Relaxed crystal structures

Li3VS4 (I-42m), relaxed in r2SCAN:
{"group": "I-42m", "cell": {"a": 6.803, "c": 6.762}, "sites": [["Li", "4d", 0, 0.5, 0.25], ["Li", "2a", 0, 0, 0], ["V", "2b", 0, 0, 0.5], ["S", "8i", 0.1802, 0.1802, 0.3111]]}

Li4BaS3 (I-42m), relaxed in r2SCAN:
{"group": "I-42m", "cell": {"a": 5.473, "c": 11.4}, "sites": [["Li", "8i", 0.1583, 0.1583, 0.3289], ["Ba", "2a", 0, 0, 0], ["S", "2b", 0, 0, 0.5], ["S", "4d", 0, 0.5, 0.25]]}
